Relaxed structures: amorphous In83W11Sn6 oxide

A learned potential made each cell by melting and quenching, and DFT then relaxed it at 0 K.

A cell of the glass, with its volume free (In30O61Sn2W4), relaxed in r2SCAN+rVV10:
97
Lattice="10.8424 0 0 0 10.8424 0 0 0 10.8424" pbc="T T T"
O 9.265 1.487 0.128
In 5.971 7.44 0.189
In 4.329 4.268 0.406
In 3.338 10.291 0.522
O 6.63 1.634 0.626
O 1.687 8.923 0.615
O 1.622 0.921 0.659
O 4.137 8.32 1.095
O 8.275 3.951 1.16
O 5.536 5.742 1.315
O 0.439 6.121 1.368
O 6.702 8.826 1.536
In 0.296 10.32 1.491
In 2.66 6.929 1.623
O 9.128 7.458 1.716
In 1.292 2.751 1.757
O 2.528 4.529 1.834
O 4.24 0.066 2.336
O 4.982 3.356 2.349
In 6.793 4.526 2.54
In 5.893 1.443 2.583
O 9.572 10.549 2.705
W 10.436 6.803 2.871
In 5.03 8.833 2.873
In 8.118 9.045 2.994
O 10.618 2.607 3.13
O 1.215 7.622 3.234
O 1.639 10.627 3.19
O 7.199 0.042 3.56
O 2.64 2.165 3.577
O 3.769 6.607 3.573
O 7.293 2.767 3.73
In 3.483 4.277 3.678
O 10.086 5.345 3.844
In 8.966 1.378 3.865
W 3.037 0.404 4.098
O 7.128 5.767 4.126
O 9.567 7.976 4.201
O 6.326 8.415 4.423
O 3.63 9.372 4.384
O 4.883 1.04 4.599
In 0.246 3.603 4.915
In 2.492 7.695 4.995
In 5.425 6.489 5.174
O 4.765 4.324 5.328
O 2.039 4.507 5.258
O 10.691 10.188 5.428
In 6.383 10.396 5.434
O 9.967 1.974 5.684
In 5.954 2.645 5.685
In 8.334 5.5 5.747
O 2.523 0.324 5.876
O 7.47 1.253 6.127
O 0.739 7.654 6.068
W 9.883 8.769 6.192
O 8.116 9.286 6.278
O 3.812 6.98 6.415
O 9.985 4.428 6.538
In 0.623 0.82 6.8
O 7.336 3.87 6.84
O 9.272 7.009 6.838
O 6.7 6.471 6.902
In 3.225 3.785 7.023
O 5.351 9.729 7.049
O 4.609 2.125 7.324
In 0.214 6.033 7.338
Sn 8.645 2.402 7.404
O 1.551 2.603 7.518
In 6.683 8.333 7.834
In 3.544 10.27 7.802
O 10.267 9.245 7.897
O 9.977 1.161 8.248
O 1.931 5.345 8.193
O 4.547 4.916 8.297
O 2.588 8.408 8.366
Sn 3.564 6.659 8.454
O 1.651 0.034 8.604
In 6.663 5.046 8.567
O 7.379 1.46 8.951
O 5.183 7.604 9.136
O 8.674 3.638 9.184
In 5.272 1.812 9.317
O 10.815 6.874 9.415
In 0.929 8.952 9.427
O 7.723 9.031 9.445
In 1.627 1.97 9.533
In 8.805 10.772 9.477
O 4.37 10.79 9.678
O 7.522 6.346 9.987
O 6.184 3.646 10.077
O 3.51 2.685 10.203
In 1.081 5.294 10.283
In 9.065 7.619 10.362
O 3.034 6.071 10.52
O 10.085 9.524 10.631
W 7.993 2.74 10.711
O 0.616 3.39 10.691

A cell of the glass, with its volume free (In30O61Sn2W4), relaxed in r2SCAN+rVV10:
97
Lattice="10.8791 0 0 0 10.8791 0 0 0 10.8791" pbc="T T T"
O 6.487 7.658 0.045
O 0.451 9.608 0.036
O 8.285 2.05 0.072
O 3.083 10.063 0.337
In 1.537 0.799 0.355
W 3.119 5.531 0.44
In 10.084 5.45 0.398
O 5.751 10.523 0.459
O 8.395 10.163 0.694
O 4.728 4.863 0.945
Sn 1.981 8.455 0.887
In 9.755 8.684 1.134
O 0.097 1.988 1.357
O 1.905 4.691 1.359
O 3.448 7.081 1.474
O 0.346 7.273 1.523
In 4.632 0.96 1.601
O 2.798 1.831 1.593
O 5.886 2.662 1.575
In 6.758 9.105 1.723
In 9.199 1.058 1.8
O 10.33 4.953 2.36
O 8.385 7.994 2.648
O 10.263 10.258 2.671
In 1.175 3.083 2.755
O 2.251 8.898 2.829
Sn 5.345 4.085 2.978
O 7.176 4.961 3.14
O 5.674 8.132 3.167
O 7.217 10.634 3.317
O 4.337 0.025 3.449
O 8.721 2.27 3.353
In 0.126 6.668 3.572
O 3.081 3.562 3.69
In 3.679 7.523 3.696
In 9.06 4.248 3.852
In 1.062 10.035 4.011
O 4.704 5.643 4.09
O 1.338 1.203 4.237
In 7.103 6.784 4.182
In 8.919 9.531 4.183
O 5.495 2.563 4.287
In 3.484 1.655 4.396
O 1.996 6.421 4.373
O 0.149 3.654 4.545
In 7.303 1.565 4.636
In 5.652 9.797 4.67
O 9.258 6.186 4.819
O 10.681 8.463 4.779
In 3.004 4.917 5.346
O 9.093 0.404 5.518
O 7.478 8.636 5.497
In 10.625 1.916 5.632
O 4.594 8.276 5.568
O 2.48 9.681 5.596
O 8.194 3.456 5.78
O 6.385 0.381 6.114
O 6.707 5.816 6.165
O 3.634 1.07 6.349
In 9.877 7.095 6.642
O 0.841 0.562 6.952
O 5.775 3.44 6.965
O 2.596 3.623 6.982
O 3.812 5.967 7.081
In 5.511 7.272 7.107
In 7.969 10.079 7.134
W 2.413 10.652 7.083
W 7.486 4.359 7.171
O 10.394 2.984 7.384
O 0.792 6.295 7.401
O 9.679 8.898 7.587
In 5.294 1.367 7.691
O 8.715 5.617 7.849
In 0.924 4.31 8.042
In 4.298 4.201 8.226
In 2.463 7.222 8.218
O 1.766 9.238 8.188
O 7.24 7.868 8.318
O 3.58 0.196 8.555
O 7.778 3.205 8.597
O 6.256 10.511 8.596
O 8.937 0.392 8.662
O 4.356 7.976 8.72
O 6.242 5.445 8.922
In 10.744 10.105 8.88
In 9.746 2.392 9.296
O 0.571 1.113 9.499
O 5.115 2.581 9.468
O 2.901 4.82 9.619
W 7.452 6.739 9.74
In 4.571 9.681 9.754
O 10.796 4.173 9.871
In 7.416 0.355 10.114
O 2.119 7.028 10.312
O 9.177 7.258 10.338
In 6.639 3.513 10.625
O 7.952 5.127 10.812

A cell of the glass, with its volume free (In30O61Sn2W4), relaxed in r2SCAN+rVV10:
97
Lattice="10.9064 0 0 0 10.9064 0 0 0 10.9064" pbc="T T T"
O 1.839 1.657 0.144
O 2.277 9.593 0.308
In 6.52 4.575 0.446
O 9.323 2.118 0.642
O 2.511 6.518 0.601
O 7.691 10.863 0.716
In 9.454 6.211 1.022
In 7.06 8.612 0.961
O 5.431 6.372 1.17
In 9.775 10.9 1.232
O 4.377 1.066 1.337
In 1.204 8.091 1.256
In 3.975 9.917 1.401
O 3.286 4.124 1.461
O 6.157 2.987 1.63
In 6.385 0.922 2.047
O 10.485 9.185 2.02
O 8.284 4.754 2.174
Sn 3.712 6.011 2.184
O 8.073 7.471 2.392
O 0.018 1.208 2.505
O 5.89 9.723 2.543
In 9.121 2.903 2.592
O 0.02 6.565 2.556
O 3.262 8.197 2.552
In 4.292 2.925 2.774
O 2.337 0.089 3.451
O 7.886 1.447 3.468
O 5.029 5.009 3.56
O 2.322 2.885 3.711
In 7.207 5.748 3.652
In 9.792 8.173 3.717
W 1.242 1.417 3.806
In 0.755 5.032 3.848
O 10.646 3.313 3.89
O 2.579 5.958 3.86
O 5.4 1.768 4.037
In 6.531 9.118 4.411
In 2.658 8.524 4.492
O 8.534 9.531 4.66
O 7.31 3.842 4.781
O 0.63 8.671 4.802
O 6.282 7.117 4.936
O 9.014 6.434 4.989
W 6.908 2.159 5.094
O 0.424 0.886 5.348
In 4.065 5.536 5.406
O 6.168 10.812 5.606
O 0.605 5.956 5.751
O 3.785 7.503 5.92
O 8.438 1.634 6.043
O 2.841 9.951 6.077
O 3.01 1.896 6.204
In 0.716 9.911 6.459
O 5.837 2.285 6.602
W 9.998 6.354 6.608
In 8.091 10.436 6.582
In 4.431 0.48 6.745
O 0.665 3.365 6.662
O 5.635 5.093 6.756
O 3.047 4.512 6.887
Sn 6.58 6.813 6.975
In 10.294 1.776 7.086
O 7.215 8.654 7.14
O 10.095 8.023 7.191
O 8.246 5.704 7.364
W 2.257 2.996 7.455
O 9.932 10.611 7.482
In 3.244 8.447 7.728
O 1.263 1.406 8.237
In 5.491 3.635 8.224
O 10.547 5.494 8.176
O 1.284 9.266 8.4
O 4.337 10.133 8.393
O 7.196 0.275 8.46
O 5.394 7.416 8.486
O 3.886 2.299 8.63
O 9.613 2.627 8.859
O 2.749 6.806 8.855
In 6.257 9.374 9.002
In 8.861 4.617 9.169
In 10.01 8.982 9.23
O 1.841 3.843 9.284
O 7.129 3.3 9.545
In 1.158 5.855 9.737
In 1.687 10.883 9.729
In 8.103 1.398 9.883
O 4.797 4.622 9.992
O 8.064 8.691 9.999
In 4.361 6.761 10.19
O 10.444 10.816 10.196
In 0.207 2.693 10.381
O 7.913 5.875 10.52
In 3.427 2.968 10.613
O 10.774 7.437 10.556
O 10.54 4.679 10.81
O 5.217 8.84 10.862

A cell of the glass, with its volume free (In30O63Sn3W4), relaxed in r2SCAN+rVV10:
100
Lattice="10.8652 0 0 0 10.8652 0 0 0 10.8652" pbc="T T T"
O 6.254 0.442 0.017
Sn 3.215 6.493 0.041
In 6.945 4.592 0.054
O 9.743 8.575 0.055
In 9.781 2.269 0.327
O 3.455 0.258 0.486
O 8.286 6.206 0.597
In 7.838 9.763 0.591
In 4.678 2.044 0.73
O 0.057 4.209 0.736
O 0.923 1.725 0.949
O 2.781 4.793 1.045
W 0.494 8.341 1.112
O 8.431 3.584 1.473
O 2.215 8.851 1.545
O 5.765 3.772 1.703
O 4.156 6.843 1.836
O 0.038 10.03 1.789
In 9.564 5.354 1.894
In 2.007 0.268 2.037
In 1.504 3.459 2.132
O 3.264 2.165 2.431
O 0.105 7.117 2.399
O 9.3 1.316 2.506
O 6.621 7.888 2.508
O 8.556 9.583 2.539
O 5.9 1.083 2.568
In 4.329 4.844 2.717
In 7.327 2.521 2.771
In 3.998 8.466 3.002
O 3.489 10.39 3.442
W 9.723 10.667 3.431
O 10.626 4.518 3.545
O 2.437 4.582 3.687
O 8.358 6.038 3.652
O 0.693 0.463 3.754
Sn 4.514 1.314 3.951
W 6.922 7.159 4.04
In 1.226 6.237 4.219
O 5.644 5.851 4.261
O 2.475 7.901 4.357
O 4.827 3.366 4.455
O 7.841 3.117 4.66
O 5.339 8.342 4.738
O 10.624 9.246 4.707
O 8.608 0.169 4.825
Sn 9.244 4.612 5.039
In 1.8 9.959 4.966
O 2.998 1.364 5.215
O 7.823 8.23 5.334
O 0.857 2.604 5.472
O 5.663 0.602 5.6
In 2.824 3.589 5.572
O 10.531 6.155 5.713
In 5.982 4.22 6.049
O 2.538 5.782 6.004
In 3.99 7.384 6.125
In 8.081 1.577 6.249
O 7.82 5.375 6.237
In 9.826 8.107 6.235
In 6.506 9.648 6.284
O 3.11 9.532 6.487
O 9.636 3.32 6.636
In 3.976 0.845 6.979
O 4.185 3.009 7.103
O 9.992 0.825 7.211
W 0.44 2.213 7.163
O 4.999 5.691 7.301
O 6.992 2.907 7.435
O 0.876 8.058 7.374
O 1.763 1.014 7.518
In 1.081 5.998 7.523
O 5.32 8.471 7.478
O 1.349 3.839 7.602
O 7.431 0.099 7.718
In 8.541 4.363 8.09
O 9.028 8.491 8.119
In 2.318 9.154 8.42
In 4.219 4.165 8.838
O 10.329 5.482 8.828
In 9.815 10.296 8.824
O 3.771 10.85 8.811
In 5.818 7.08 8.876
O 7.457 5.839 9.044
O 2.535 5.594 9.138
O 0.151 2.323 9.228
In 7.083 1.564 9.258
O 0.912 10.129 9.641
In 9.108 6.997 9.685
O 8.38 3.167 9.805
O 3.675 8.144 9.768
In 1.986 1.063 9.866
In 1.153 4.143 9.853
O 2.935 2.877 10.009
O 5.66 2.995 9.954
O 5.02 5.677 10.255
O 6.549 8.596 10.306
In 4.85 9.86 10.289
O 8.879 0.447 10.375
O 1.188 7.219 10.694

A cell of the glass, with its volume free (In32O64Sn2W4), relaxed in r2SCAN+rVV10:
102
Lattice="11.1839 0 0 0 11.1839 0 0 0 11.1839" pbc="T T T"
O 5.794 8.726 0.099
In 4.198 10.053 0.107
Sn 7.922 0.832 0.249
O 11.014 8.195 0.209
O 6.2 1.841 0.289
O 5.865 6.034 0.258
In 9.119 7.339 0.294
O 8.575 9.535 0.585
In 1.716 7.317 0.738
O 2.423 2.241 0.809
O 7.917 4.23 0.833
In 0.45 1.61 0.89
O 10.084 5.569 0.87
O 9.507 1.285 1.346
O 3.722 7.487 1.446
W 5.467 7.293 1.495
In 10.808 9.848 1.617
O 4.108 11.173 1.839
O 4.838 3.543 1.852
O 7.696 7.3 1.908
O 7.129 0.133 2.026
O 1.786 5.609 2.028
In 2.861 3.825 2.119
In 5.53 1.581 2.345
O 1.342 8.7 2.412
Sn 7.67 9.433 2.49
O 0.068 2.93 2.64
O 0.641 0.311 2.668
In 11.084 5.055 2.719
O 5.738 8.829 2.7
In 7.345 5.127 2.758
O 5.423 6.057 2.918
In 2.472 10.561 2.895
In 9.081 2.427 2.993
O 9.56 9.561 3.237
O 7.039 2.991 3.313
O 9.215 4.53 3.453
In 1.894 7.539 4.107
O 2.497 3.324 4.197
O 3.254 9.226 4.292
In 0.746 1.877 4.402
O 0.257 6.179 4.442
O 5.316 0.992 4.47
O 7.351 9.767 4.551
O 2.514 0.629 4.703
O 8.828 1.397 4.742
In 5.204 9.923 4.654
O 7.356 5.932 4.759
In 5.202 5.822 5.122
O 3.122 6.139 5.09
In 9.432 10.664 5.115
In 6.921 2.321 5.355
O 11.048 3.597 5.387
In 3.755 2.123 5.544
O 5.599 7.941 5.545
In 1.584 4.771 5.638
In 9.357 4.777 5.566
In 7.71 7.865 5.561
O 0.963 8.586 5.69
O 0.103 0.362 5.842
O 5.16 3.766 5.769
In 2.123 10.205 6.054
O 9.185 9.103 6.433
O 1.669 2.326 6.69
O 8.019 3.687 6.704
O 4.161 10.163 6.655
O 8.945 6.467 6.792
In 10.679 7.716 6.83
O 6.898 1.095 7.07
O 0.527 5.839 7.228
O 5.683 6.08 7.515
In 4.838 8.09 7.456
W 0.587 1.3 7.694
O 4.182 2.023 7.664
O 2.807 4.972 7.716
O 10.071 1.737 7.906
In 5.288 0.194 8.029
In 4.831 4.082 7.969
O 1.175 10.701 8.001
O 3.03 7.672 8.249
In 8.042 2.26 8.317
In 7.652 5.702 8.315
O 6.089 9.409 8.314
W 1.841 6.346 8.498
O 0.472 7.837 8.672
O 6.733 3.928 9.074
O 1.269 1.813 9.288
O 9.454 4.965 9.352
O 7.657 0.091 9.637
O 8.144 7.34 9.642
O 4.142 0.233 9.785
In 0.842 9.553 9.789
In 7.348 9.229 9.887
In 3.216 2.068 10.033
O 4.143 3.865 9.968
O 1.755 5.949 10.222
O 8.732 2.477 10.293
O 2.509 8.993 10.839
W 9.497 4.103 10.89
O 11.11 3.411 11.069
In 5.883 3.89 11.131
O 0.125 10.973 11.078

A cell of the glass, with its volume free (In30O61Sn2W4), relaxed in r2SCAN+rVV10:
97
Lattice="10.8172 0 0 0 10.8172 0 0 0 10.8172" pbc="T T T"
In 1.101 8.521 0.024
In 0.247 5.285 0.293
In 3.136 0.371 0.418
O 9.042 4.831 0.41
O 9.002 2.176 0.493
In 4.652 5.282 0.496
O 10.585 10.108 0.548
O 1.261 3.44 0.82
O 9.928 7.723 0.796
In 10.794 1.356 0.95
In 6.205 0.024 1.148
O 8.046 9.808 1.384
O 6.95 3.913 1.619
O 4.086 3.699 1.798
O 6.999 6.891 1.926
O 1.802 1.019 2.024
O 4.39 0.731 2.076
O 1.789 8.567 2.097
O 0.706 6.049 2.205
O 4.476 6.466 2.245
O 5.25 9.034 2.235
In 8.437 5.355 2.293
Sn 10.712 7.926 2.699
O 6.887 1.046 2.838
In 2.321 3.064 2.752
O 9.933 1.265 2.94
In 5.538 2.702 2.939
In 2.603 6.686 3.109
W 5.913 7.537 3.154
In 8.438 10.574 3.398
O 9.266 6.842 3.507
In 4.22 10.148 3.667
In 0.895 0.227 3.755
O 10.26 9.543 3.764
O 9.125 4.293 3.964
O 2.057 4.792 4.023
O 6.985 8.816 4.157
O 4.139 7.904 4.429
O 3.668 2.419 4.487
O 1.104 7.391 4.52
O 1.011 2.174 4.581
O 6.151 6.302 4.579
In 9.769 2.468 4.749
O 6.38 3.359 4.705
In 10.671 5.649 4.695
O 2.535 10.339 4.913
O 5.427 0.098 5.243
O 8.628 0.611 5.359
In 7.532 4.916 5.551
In 2.209 3.613 5.779
In 6.889 1.78 5.948
In 1.759 8.624 6.041
In 3.776 1.125 6.143
O 9.057 6.304 6.148
O 0.269 4.286 6.211
In 4.684 6.728 6.208
In 6.689 9.432 6.187
O 8.496 3.176 6.372
O 3.428 5.062 6.859
O 8.642 8.803 6.947
O 0.498 9.91 6.999
O 6.202 5.459 7.215
O 5.305 2.322 7.323
O 0.53 6.954 7.254
O 3.078 7.713 7.387
In 9.265 10.81 7.433
O 7.033 0.263 7.509
O 2.439 2.336 7.53
O 5.766 8.129 7.483
W 9.613 7.36 7.637
O 10.542 1.539 7.719
In 9.993 3.518 7.846
O 3.732 10.641 7.775
In 1.563 0.384 8.197
In 4.936 4.116 8.207
In 2.145 5.997 8.366
O 8.762 6.195 8.687
In 5.46 0.91 8.894
In 4.197 8.781 8.945
In 6.659 6.598 9.032
O 8.293 3.475 9.061
O 0.718 4.329 9.071
O 10.144 8.411 9.157
O 8.737 10.581 9.533
O 3.408 4.614 9.594
Sn 2.179 3.022 9.741
O 4.756 6.956 9.864
O 2.468 9.683 9.879
O 3.854 1.928 10.012
O 6.193 4.622 9.987
O 1.257 1.27 10.061
O 7.577 8.151 10.094
O 1.595 6.638 10.248
O 5.139 10.203 10.289
O 6.533 1.827 10.57
W 7.716 3.26 10.749
W 8.925 9.203 10.658
